Relaxed structures: P6/mmm BaAg5(0001) on Imma BaAg2(011)

4 cells of BaAg5(0001) on 4 of BaAg2(011), with [1-100] along [100]; the film is strained by −0.8% and −1.9% in the plane and +1.4% along its normal. The learned potential PET-MAD placed the film on the substrate, for up to three pairs of terminations. DFT then relaxed up to 6 Å on each side of the interface, with the rest of the substrate held and the rest of the film rigid, and the same atoms of each slab alone.

The interface (92 Ag and 28 Ba atoms), relaxed in r2SCAN+rVV10:
120
Lattice="-9.8991 0 0 0 -11.5626 0 0 0 38.4" pbc="T T F"
Ba -9.897 -9.379 7.439
Ba -4.948 -9.379 7.439
Ba -7.423 -3.597 7.439
Ba -2.473 -3.597 7.439
Ag -9.895 -5.891 7.875
Ag -4.946 -5.891 7.875
Ag -7.42 -0.109 7.875
Ag -2.471 -0.109 7.875
Ag -7.42 -6.999 8.491
Ag -2.47 -6.999 8.491
Ag -9.895 -1.218 8.491
Ag -4.945 -1.218 8.491
Ag -7.421 -9.527 9.799
Ag -2.471 -9.527 9.799
Ag -9.896 -3.746 9.799
Ag -4.946 -3.746 9.799
Ag -9.896 -10.58 10.778
Ag -4.947 -10.58 10.778
Ag -7.421 -4.798 10.778
Ag -2.472 -4.798 10.778
Ba -4.952 -7.14 10.897
Ba -0.002 -7.14 10.897
Ba -7.427 -1.359 10.897
Ba -2.477 -1.359 10.897
Ag -2.473 -6.385 13.105
Ag -0.02 -0.602 13.095
Ag -7.412 -6.333 13.182
Ag -4.957 -0.554 13.178
Ba -7.436 -9.741 13.507
Ba -4.954 -3.969 13.508
Ba -2.464 -9.772 13.631
Ba -0.01 -3.984 13.56
Ag -7.421 -1.587 14.248
Ag -4.959 -7.381 14.258
Ag -9.858 -7.299 14.275
Ag -2.53 -1.589 14.287
Ag -4.902 -9.198 16.443
Ba -2.514 -6.597 16.4
Ag -7.472 -3.373 16.449
Ba -0.002 -0.837 16.364
Ag -0.089 -8.947 16.504
Ag -2.439 -3.129 16.648
Ba -5.098 -0.947 16.628
Ba -7.282 -6.758 16.657
Ag -7.542 -10.143 16.88
Ag -4.9 -4.348 16.908
Ag -0.066 -4.408 17.118
Ag -2.366 -10.131 17.422
Ag -8.794 -8.79 19.125
Ag -3.975 -8.631 19.12
Ag -8.768 -2.863 19.092
Ag -1.438 -1.558 19.14
Ag -6.249 -10.153 19.24
Ag -1.36 -7.521 19.199
Ag -4.098 -5.878 19.226
Ag -6.444 -4.318 19.177
Ag -3.86 -2.976 19.167
Ag -8.947 -5.838 19.287
Ag -8.622 -0.094 19.255
Ag -3.757 -0.001 19.372
Ba -1.421 -4.465 21.172
Ba -1.387 -10.246 21.294
Ba -6.368 -7.225 21.396
Ba -6.349 -1.452 21.392
Ag -7.988 -10.097 21.517
Ag -4.697 -10.095 21.542
Ag -9.637 -7.379 21.505
Ag -3.054 -7.334 21.462
Ag -8.026 -4.338 21.492
Ag -4.726 -4.324 21.501
Ag -9.675 -1.573 21.451
Ag -3.051 -1.609 21.52
Ag -3.869 -5.836 23.743
Ag -8.847 -0.064 23.747
Ag -6.356 -10.177 23.799
Ag -8.852 -8.745 23.808
Ag -3.863 -8.725 23.793
Ag -1.411 -7.281 23.758
Ag -8.856 -5.833 23.758
Ag -6.366 -4.397 23.783
Ag -8.851 -2.957 23.773
Ag -3.868 -2.97 23.804
Ag -1.4 -1.516 23.766
Ag -3.858 -0.057 23.771
Ag -8.007 -10.18 26.074
Ag -4.71 -10.18 26.073
Ba -1.409 -10.179 26.074
Ag -9.659 -7.289 26.073
Ba -6.358 -7.289 26.074
Ag -3.057 -7.289 26.074
Ag -8.007 -4.398 26.074
Ag -4.71 -4.398 26.073
Ba -1.409 -4.398 26.074
Ag -9.659 -1.508 26.073
Ba -6.358 -1.507 26.074
Ag -3.057 -1.508 26.074
Ag -6.353 -10.177 28.356
Ag -8.831 -8.73 28.373
Ag -3.883 -8.735 28.377
Ag -1.404 -7.286 28.356
Ag -8.832 -5.844 28.377
Ag -3.882 -5.839 28.373
Ag -6.353 -4.395 28.356
Ag -3.883 -2.953 28.377
Ag -8.831 -2.948 28.373
Ag -1.404 -1.505 28.356
Ag -8.832 -0.063 28.377
Ag -3.882 -0.058 28.373
Ag -7.989 -10.169 30.647
Ag -3.039 -7.278 30.647
Ag -7.989 -4.388 30.647
Ag -3.039 -1.497 30.647
Ag -4.743 -10.171 30.671
Ag -9.693 -7.281 30.671
Ag -4.743 -4.39 30.671
Ag -9.693 -1.5 30.671
Ba -1.415 -10.171 30.963
Ba -6.365 -7.281 30.963
Ba -1.415 -4.39 30.963
Ba -6.365 -1.499 30.963

The strained slab of P6/mmm BaAg5(0001) alone (60 Ag and 12 Ba atoms), relaxed in r2SCAN+rVV10:
72
Lattice="-9.8991 0 0 0 -11.5626 0 0 0 25.6" pbc="T T F"
Ag -6.364 -10.185 6.933
Ag -8.839 -8.74 6.944
Ag -3.889 -8.74 6.944
Ag -1.415 -7.294 6.933
Ag -8.839 -5.849 6.944
Ag -3.889 -5.849 6.944
Ag -6.364 -4.403 6.933
Ag -8.839 -2.959 6.944
Ag -3.89 -2.958 6.944
Ag -1.415 -1.513 6.934
Ag -8.839 -0.068 6.944
Ag -3.889 -0.068 6.944
Ba -1.414 -10.185 8.987
Ba -6.364 -7.294 8.986
Ba -1.415 -4.404 8.988
Ba -6.364 -1.513 8.987
Ag -8.015 -10.185 9.217
Ag -4.713 -10.186 9.217
Ag -9.663 -7.295 9.217
Ag -3.065 -7.295 9.217
Ag -8.015 -4.404 9.217
Ag -4.714 -4.404 9.217
Ag -9.663 -1.514 9.217
Ag -3.065 -1.514 9.217
Ag -6.362 -10.186 11.485
Ag -8.837 -8.741 11.48
Ag -3.888 -8.741 11.48
Ag -1.413 -7.295 11.486
Ag -8.837 -5.85 11.48
Ag -3.888 -5.85 11.48
Ag -6.363 -4.404 11.486
Ag -8.837 -2.959 11.48
Ag -3.888 -2.96 11.48
Ag -1.413 -1.514 11.486
Ag -8.837 -0.069 11.48
Ag -3.888 -0.069 11.48
Ag -8.009 -10.187 13.788
Ag -4.712 -10.187 13.788
Ba -1.411 -10.187 13.788
Ag -9.662 -7.296 13.788
Ba -6.361 -7.296 13.788
Ag -3.06 -7.296 13.788
Ag -8.009 -4.406 13.788
Ag -4.712 -4.406 13.788
Ba -1.411 -4.405 13.788
Ag -9.662 -1.515 13.788
Ba -6.361 -1.515 13.788
Ag -3.06 -1.515 13.788
Ag -6.356 -10.184 16.07
Ag -8.834 -8.737 16.087
Ag -3.885 -8.742 16.091
Ag -1.407 -7.293 16.07
Ag -8.835 -5.851 16.091
Ag -3.884 -5.846 16.087
Ag -6.356 -4.403 16.07
Ag -8.834 -2.956 16.087
Ag -3.885 -2.961 16.091
Ag -1.407 -1.512 16.07
Ag -8.835 -0.07 16.091
Ag -3.884 -0.065 16.087
Ag -7.992 -10.176 18.361
Ag -4.746 -10.179 18.385
Ag -9.695 -7.288 18.385
Ag -3.042 -7.285 18.361
Ag -7.992 -4.395 18.361
Ag -4.746 -4.398 18.385
Ag -9.695 -1.507 18.385
Ag -3.042 -1.504 18.361
Ba -1.418 -10.179 18.677
Ba -6.368 -7.288 18.677
Ba -1.418 -4.397 18.677
Ba -6.368 -1.507 18.677

The interface (92 Ag and 28 Ba atoms), relaxed in r2SCAN+rVV10:
120
Lattice="-9.8991 0 0 0 -11.5626 0 0 0 38.4" pbc="T T F"
Ba -9.897 -9.379 7.461
Ba -4.948 -9.379 7.461
Ba -7.423 -3.597 7.461
Ba -2.473 -3.597 7.461
Ag -9.895 -5.891 7.897
Ag -4.946 -5.891 7.897
Ag -7.42 -0.109 7.897
Ag -2.471 -0.109 7.897
Ag -7.42 -6.999 8.514
Ag -2.47 -6.999 8.514
Ag -9.895 -1.218 8.514
Ag -4.945 -1.218 8.514
Ag -7.421 -9.527 9.821
Ag -2.471 -9.527 9.821
Ag -9.896 -3.746 9.821
Ag -4.946 -3.746 9.821
Ag -9.896 -10.58 10.8
Ag -4.947 -10.58 10.8
Ag -7.421 -4.798 10.8
Ag -2.472 -4.798 10.8
Ba -4.952 -7.14 10.919
Ba -0.002 -7.14 10.919
Ba -7.427 -1.359 10.919
Ba -2.477 -1.359 10.919
Ag -7.457 -6.361 13.139
Ag -2.449 -6.361 13.139
Ag -0.003 -0.606 13.144
Ag -4.954 -0.546 13.191
Ba -7.437 -9.765 13.573
Ba -2.47 -9.765 13.572
Ba -0.003 -3.994 13.589
Ba -4.953 -3.946 13.624
Ag -4.954 -7.228 14.192
Ag -0.005 -7.463 14.319
Ag -7.431 -1.601 14.303
Ag -2.477 -1.601 14.302
Ag -4.957 -9.183 16.072
Ba -7.493 -6.637 16.465
Ba -2.419 -6.637 16.465
Ba -0.006 -0.799 16.457
Ag -7.297 -3.261 16.614
Ag -2.614 -3.263 16.61
Ba -4.955 -0.858 16.557
Ag -0.007 -8.926 16.893
Ag -0.006 -3.967 17.101
Ag -7.372 -10.024 17.235
Ag -2.543 -10.023 17.234
Ag -4.956 -4.648 17.263
Ag -8.312 -2.577 19.234
Ag -1.603 -2.572 19.23
Ag -8.353 -8.36 19.358
Ag -1.567 -8.363 19.36
Ag -6.692 -0.06 19.41
Ag -3.224 -0.057 19.411
Ba -4.961 -8.704 19.47
Ag -6.479 -5.709 19.468
Ag -3.443 -5.714 19.468
Ba -0.008 -11.215 19.884
Ba -0.012 -5.512 19.857
Ba -4.958 -2.822 19.89
Ag -4.959 -11.429 21.707
Ag -7.413 -7.101 21.732
Ag -2.507 -7.102 21.734
Ag -0.01 -2.698 21.697
Ag -7.407 -9.952 21.771
Ag -2.511 -9.953 21.771
Ag -0.01 -8.484 21.818
Ag -7.44 -4.189 21.776
Ag -2.481 -4.189 21.776
Ag -7.458 -1.312 21.799
Ag -2.46 -1.312 21.799
Ag -4.96 -5.664 21.868
Ag -6.583 -11.43 24.056
Ag -3.336 -11.43 24.056
Ag -8.246 -8.513 24.069
Ba -4.959 -8.53 24.101
Ag -1.672 -8.513 24.069
Ag -6.648 -5.657 24.078
Ag -3.271 -5.657 24.078
Ag -8.294 -2.758 24.06
Ag -1.625 -2.759 24.059
Ba -0.01 -11.416 24.186
Ba -0.009 -5.643 24.174
Ba -4.959 -2.762 24.173
Ag -4.959 -11.421 26.374
Ag -7.435 -9.981 26.375
Ag -2.483 -9.981 26.374
Ag -0.01 -8.531 26.374
Ag -7.433 -7.09 26.374
Ag -2.485 -7.09 26.375
Ag -4.959 -5.64 26.374
Ag -7.435 -4.2 26.375
Ag -2.483 -4.2 26.374
Ag -0.01 -2.749 26.374
Ag -7.433 -1.309 26.374
Ag -2.485 -1.309 26.375
Ag -6.602 -11.419 28.651
Ag -3.313 -11.422 28.651
Ag -8.262 -8.532 28.651
Ag -1.653 -8.528 28.651
Ag -6.602 -5.638 28.651
Ag -3.313 -5.641 28.651
Ag -8.262 -2.751 28.651
Ag -1.653 -2.747 28.651
Ba -0.01 -11.424 28.804
Ba -4.959 -8.533 28.804
Ba -0.01 -5.643 28.804
Ba -4.959 -2.752 28.804
Ag -4.964 -11.421 30.939
Ag -7.442 -9.979 30.928
Ag -2.49 -9.976 30.927
Ag -0.015 -8.531 30.939
Ag -7.439 -7.086 30.927
Ag -2.493 -7.088 30.928
Ag -4.964 -5.64 30.939
Ag -7.442 -4.198 30.928
Ag -2.49 -4.195 30.927
Ag -0.015 -2.749 30.939
Ag -7.439 -1.304 30.927
Ag -2.493 -1.307 30.928

The strained slab of P6/mmm BaAg5(0001) alone (60 Ag and 12 Ba atoms), relaxed in r2SCAN+rVV10:
72
Lattice="-9.8991 0 0 0 -11.5626 0 0 0 25.6" pbc="T T F"
Ba -0.011 -5.353 6.847
Ba -0.006 -11.139 6.858
Ba -4.961 -8.807 6.865
Ba -4.956 -3.027 6.864
Ag -8.339 -8.226 7.301
Ag -1.58 -8.23 7.302
Ag -6.537 -5.931 7.301
Ag -3.383 -5.935 7.3
Ag -8.334 -2.452 7.3
Ag -1.579 -2.448 7.301
Ag -6.531 -0.155 7.301
Ag -3.382 -0.151 7.301
Ag -7.433 -9.976 9.459
Ag -2.483 -9.976 9.46
Ag -7.433 -4.195 9.46
Ag -2.483 -4.195 9.459
Ag -4.958 -11.393 9.587
Ag -0.008 -8.561 9.588
Ag -4.958 -5.612 9.586
Ag -0.008 -2.779 9.587
Ag -7.431 -7.087 9.656
Ag -2.484 -7.086 9.656
Ag -7.432 -1.305 9.656
Ag -2.484 -1.305 9.656
Ba -0.008 -11.481 11.801
Ba -4.957 -8.473 11.802
Ba -0.007 -5.7 11.799
Ba -4.957 -2.692 11.801
Ag -6.6 -11.354 11.864
Ag -3.314 -11.354 11.865
Ag -8.264 -8.602 11.865
Ag -1.651 -8.602 11.865
Ag -6.6 -5.573 11.865
Ag -3.314 -5.572 11.865
Ag -8.264 -2.821 11.865
Ag -1.651 -2.821 11.864
Ag -4.957 -11.421 14.166
Ag -7.432 -9.981 14.167
Ag -2.481 -9.981 14.167
Ag -0.007 -8.53 14.166
Ag -7.43 -7.09 14.167
Ag -2.483 -7.09 14.167
Ag -4.957 -5.64 14.166
Ag -7.432 -4.2 14.167
Ag -2.481 -4.199 14.167
Ag -0.007 -2.749 14.166
Ag -7.43 -1.309 14.167
Ag -2.483 -1.309 14.167
Ag -6.6 -11.419 16.443
Ag -3.311 -11.422 16.443
Ag -8.26 -8.532 16.443
Ag -1.65 -8.528 16.443
Ag -6.6 -5.638 16.443
Ag -3.311 -5.641 16.443
Ag -8.26 -2.75 16.443
Ag -1.65 -2.747 16.443
Ba -0.007 -11.424 16.596
Ba -4.957 -8.533 16.596
Ba -0.007 -5.643 16.596
Ba -4.957 -2.752 16.596
Ag -4.962 -11.421 18.731
Ag -7.44 -9.979 18.72
Ag -2.488 -9.976 18.72
Ag -0.012 -8.531 18.731
Ag -7.437 -7.085 18.72
Ag -2.49 -7.088 18.72
Ag -4.962 -5.64 18.731
Ag -7.44 -4.197 18.72
Ag -2.488 -4.195 18.72
Ag -0.012 -2.749 18.731
Ag -7.437 -1.304 18.72
Ag -2.49 -1.307 18.72
